Relaxed crystal structures

SrNiZn (C2/m), relaxed in r2SCAN:
{"group": "C2/m", "cell": {"a": 11.262, "b": 4.078, "c": 7.168, "beta": 128.38}, "sites": [["Sr", "4i", 0.0702, 0, 0.3059], ["Ni", "4i", 0.3717, 0, 0.3199], ["Zn", "4i", 0.2739, 0, 0.9007]]}

SrNi4Si4 (I4/m), relaxed in r2SCAN:
{"group": "I4/m", "cell": {"a": 7.917, "c": 4.189}, "sites": [["Sr", "2a", 0, 0, 0], ["Ni", "8h", 0.3923, 0.1183, 0], ["Si", "8h", 0.2084, 0.3378, 0]]}

SrNi5Ga3 (Cmcm), relaxed in r2SCAN:
{"group": "Cmcm", "cell": {"a": 3.861, "b": 12.16, "c": 11.608}, "sites": [["Sr", "4c", 0, 0.8177, 0.25], ["Ni", "4a", 0, 0, 0], ["Ni", "8f", 0, 0.5515, 0.1419], ["Ni", "8f", 0, 0.1889, 0.0603], ["Ga", "4c", 0, 0.0926, 0.25], ["Ga", "8f", 0, 0.379, 0.0443]]}

SrZn2Al2 (I4/mmm), relaxed in r2SCAN:
{"group": "I4/mmm", "cell": {"a": 4.237, "c": 11.329}, "sites": [["Sr", "2a", 0, 0, 0], ["Al", "4d", 0, 0.5, 0.25], ["Zn", "4e", 0, 0, 0.3866]]}

SrNi4ZnSi3 (Cmcm), relaxed in r2SCAN:
{"group": "Cmcm", "cell": {"a": 3.838, "b": 12.05, "c": 11.353}, "sites": [["Sr", "4c", 0, 0.8214, 0.25], ["Zn", "4a", 0, 0, 0], ["Ni", "8f", 0, 0.5424, 0.1422], ["Ni", "8f", 0, 0.188, 0.0645], ["Si", "4c", 0, 0.0983, 0.25], ["Si", "8f", 0, 0.3704, 0.0363]]}
